Relaxed structures from a DFT study of gaseous MoCl; name: molybdenum monochloride

They can include metastable forms and fragments. An ion may have rearranged or come apart. Learned potentials proposed many of the starting structures.

The neutral form of MoCl (1 Cl and 1 Mo atoms, sextet), relaxed in ωB97X-D3(BJ):
2
pbc="F F F"
Mo 1.13 0 0.191
Cl -1.13 0 -0.191

The cation of MoCl (1 Cl and 1 Mo atoms, charge +1, quintet), relaxed in ωB97X-D3(BJ):
2
pbc="F F F"
Mo 1.095 -0.002 0.147
Cl -1.095 0.002 -0.147

The anion of MoCl (1 Cl and 1 Mo atoms, charge -1, septet), relaxed in ωB97X-D3(BJ):
2
pbc="F F F"
Mo 1.236 -0.035 0.175
Cl -1.236 0.035 -0.175
